Relaxed structures from a DFT study of SiHCl2 adsorbed on Si-terminated CoSi2(111) precovered with 5.4 SiCl per nm²

They can include metastable forms and reference structures, such as a clean host or a free molecule. Learned potentials proposed many of the starting structures, and made any amorphous part.

A slab (Cl8Co36HSi79), relaxed in rev-vdW-DF2 with the first 54 atoms held:
124
Lattice="11.3475 0 0 -5.6737 9.8272 0 0 0 27.5" pbc="T T F"
Si 0 2.184 6
Si 3.783 2.184 6
Si 7.565 2.184 6
Si -1.891 5.46 6
Si 1.891 5.46 6
Si 5.674 5.46 6
Si -3.782 8.735 6
Si 0 8.735 6
Si 3.783 8.735 6
Co 1.891 1.092 6.772
Co 5.674 1.092 6.772
Co 9.456 1.092 6.772
Co 0 4.368 6.772
Co 3.783 4.368 6.772
Co 7.565 4.368 6.772
Co -1.891 7.643 6.772
Co 1.891 7.643 6.772
Co 5.674 7.643 6.772
Si 0 0 7.544
Si 3.783 0 7.544
Si 7.565 0 7.544
Si -1.891 3.276 7.544
Si 1.891 3.276 7.544
Si 5.674 3.276 7.544
Si -3.783 6.552 7.544
Si 0 6.552 7.544
Si 3.783 6.552 7.544
Si 1.891 1.092 9.088
Si 5.674 1.092 9.088
Si 9.456 1.092 9.088
Si 0 4.368 9.088
Si 3.783 4.368 9.088
Si 7.565 4.368 9.088
Si -1.891 7.643 9.088
Si 1.891 7.643 9.088
Si 5.674 7.643 9.088
Co 0 0 9.861
Co 3.783 0 9.861
Co 7.565 0 9.861
Co -1.891 3.276 9.861
Co 1.891 3.276 9.861
Co 5.674 3.276 9.861
Co -3.783 6.552 9.861
Co 0 6.552 9.861
Co 3.783 6.552 9.861
Si 0 2.184 10.633
Si 3.783 2.184 10.633
Si 7.565 2.184 10.633
Si -1.891 5.46 10.633
Si 1.891 5.46 10.633
Si 5.674 5.46 10.633
Si -3.782 8.735 10.633
Si 0 8.735 10.633
Si 3.783 8.735 10.633
Si 0.007 0.018 12.172
Si 3.77 0.003 12.166
Si 7.567 0.009 12.171
Si 1.883 3.268 12.174
Si 5.67 3.274 12.175
Si 9.452 3.271 12.178
Si -0.012 6.548 12.176
Si 3.782 6.547 12.183
Si -3.777 6.551 12.177
Co 3.768 2.179 12.947
Co 1.877 5.447 12.936
Co -0.01 8.742 12.926
Co 3.796 8.746 12.937
Co -0.001 2.196 12.985
Co 7.566 2.185 12.971
Co -1.89 5.448 12.973
Co 5.682 5.46 12.958
Co -3.786 8.741 12.966
Si 1.885 1.093 13.74
Si 5.66 1.098 13.699
Si 9.456 1.094 13.73
Si 3.777 4.369 13.705
Si 7.561 4.365 13.735
Si -1.9 7.645 13.704
Si 1.889 7.646 13.659
Si 5.675 7.646 13.72
Si -0.002 4.372 13.753
Si 3.749 2.199 15.22
Si 7.529 2.171 15.238
Si -1.892 5.455 15.246
Si 1.877 5.457 15.216
Si 5.653 5.468 15.236
Si -3.793 8.746 15.238
Si 3.789 8.731 15.21
Si -0.021 8.754 15.184
Si 0.006 2.216 15.267
Co 3.757 4.386 16.036
Co 1.888 7.653 15.954
Co 5.62 1.088 16.079
Co 9.452 1.092 16.116
Co 7.553 4.357 16.138
Co -1.887 7.631 16.087
Co 5.659 7.644 16.114
Co 1.866 1.124 16.161
Co 0.004 4.394 16.248
Si 0.047 6.629 16.58
Si 3.726 6.551 16.646
Si 3.788 0.01 16.678
Si 11.292 0.022 16.706
Si -1.866 3.284 16.693
Si 1.93 3.315 16.703
Si 5.569 3.318 16.729
Si 7.556 6.499 16.7
Si 1.857 9.74 16.678
Si 6.261 1.431 18.171
Si 8.766 1.382 18.216
Si 7.543 3.57 18.237
Si -2.525 7.989 18.211
Si 6.304 7.995 18.223
Si 1.89 0.32 18.255
Si -0.155 4.732 18.488
H -1.44 5.384 18.879
Cl 1.302 5.924 19.456
Cl -0.164 3.066 19.748
Cl 9.208 0.524 20.035
Cl 5.576 0.97 20.047
Cl 7.44 4.376 20.125
Cl 5.555 7.45 20.055
Cl -1.851 7.691 20.13
Cl 2.13 0.943 20.196

A slab (Cl8Co36HSi79), relaxed in rev-vdW-DF2 with the first 54 atoms held:
124
Lattice="11.3475 0 0 -5.6737 9.8272 0 0 0 27.5" pbc="T T F"
Si 0 2.184 6
Si 3.783 2.184 6
Si 7.565 2.184 6
Si -1.891 5.46 6
Si 1.891 5.46 6
Si 5.674 5.46 6
Si -3.782 8.735 6
Si 0 8.735 6
Si 3.783 8.735 6
Co 1.891 1.092 6.772
Co 5.674 1.092 6.772
Co 9.456 1.092 6.772
Co 0 4.368 6.772
Co 3.783 4.368 6.772
Co 7.565 4.368 6.772
Co -1.891 7.643 6.772
Co 1.891 7.643 6.772
Co 5.674 7.643 6.772
Si 0 0 7.544
Si 3.783 0 7.544
Si 7.565 0 7.544
Si -1.891 3.276 7.544
Si 1.891 3.276 7.544
Si 5.674 3.276 7.544
Si -3.783 6.552 7.544
Si 0 6.552 7.544
Si 3.783 6.552 7.544
Si 1.891 1.092 9.088
Si 5.674 1.092 9.088
Si 9.456 1.092 9.088
Si 0 4.368 9.088
Si 3.783 4.368 9.088
Si 7.565 4.368 9.088
Si -1.891 7.643 9.088
Si 1.891 7.643 9.088
Si 5.674 7.643 9.088
Co 0 0 9.861
Co 3.783 0 9.861
Co 7.565 0 9.861
Co -1.891 3.276 9.861
Co 1.891 3.276 9.861
Co 5.674 3.276 9.861
Co -3.783 6.552 9.861
Co 0 6.552 9.861
Co 3.783 6.552 9.861
Si 0 2.184 10.633
Si 3.783 2.184 10.633
Si 7.565 2.184 10.633
Si -1.891 5.46 10.633
Si 1.891 5.46 10.633
Si 5.674 5.46 10.633
Si -3.782 8.735 10.633
Si 0 8.735 10.633
Si 3.783 8.735 10.633
Si 3.793 0.003 12.183
Si -1.882 3.267 12.184
Si 1.901 3.277 12.18
Si 5.674 3.27 12.18
Si 3.783 6.548 12.173
Si -3.779 6.556 12.184
Si 0.017 6.557 12.176
Si 1.891 9.82 12.172
Si 5.668 9.816 12.172
Co 0.009 2.165 12.941
Co 7.568 2.175 12.948
Co -1.879 5.461 12.921
Co 5.675 5.458 12.942
Co -3.786 8.745 12.938
Co 3.791 2.182 12.978
Co 1.902 5.465 12.967
Co 0.013 8.736 12.968
Co 3.774 8.726 12.961
Si 1.897 1.093 13.728
Si 5.679 1.086 13.737
Si 9.457 1.085 13.714
Si 0.002 4.364 13.688
Si 3.783 4.372 13.731
Si 7.574 4.371 13.692
Si -1.891 7.644 13.688
Si 5.67 7.647 13.706
Si 1.885 7.64 13.754
Si -0.007 2.185 15.218
Si 7.572 2.188 15.225
Si -1.875 5.475 15.215
Si 5.677 5.471 15.22
Si -3.79 8.737 15.215
Si 3.758 8.729 15.234
Si 3.786 2.191 15.256
Si 1.855 5.476 15.261
Si -0.01 8.706 15.262
Co -0.021 4.353 15.986
Co 7.568 4.377 16.003
Co -1.922 7.641 15.987
Co 1.891 1.098 16.123
Co 5.685 1.09 16.117
Co 9.454 1.097 16.092
Co 3.781 4.39 16.11
Co 5.669 7.651 16.082
Co 1.859 7.634 16.174
Si -1.901 3.307 16.626
Si -3.77 6.54 16.622
Si 0.041 0.03 16.676
Si 7.533 0.026 16.693
Si 1.8 3.333 16.725
Si 5.757 3.332 16.733
Si 3.783 6.522 16.69
Si -1.894 9.727 16.727
Si -0.064 6.521 16.811
Si 9.48 0.384 18.207
Si 2.542 1.477 18.218
Si 5.041 1.47 18.209
Si 3.783 3.654 18.206
Si 5.071 8.025 18.202
Si 2.569 8.041 18.254
H -2.239 5.275 18.678
Si -0.965 6.007 18.94
Cl 9.512 1.335 20.027
Cl 5.917 7.571 20.017
Cl 1.81 1.056 20.09
Cl 5.833 1.125 20.073
Cl 3.876 4.511 20.07
Cl 0.181 4.724 20.117
Cl -1.498 7.644 20.116
Cl 2.009 7.716 20.2
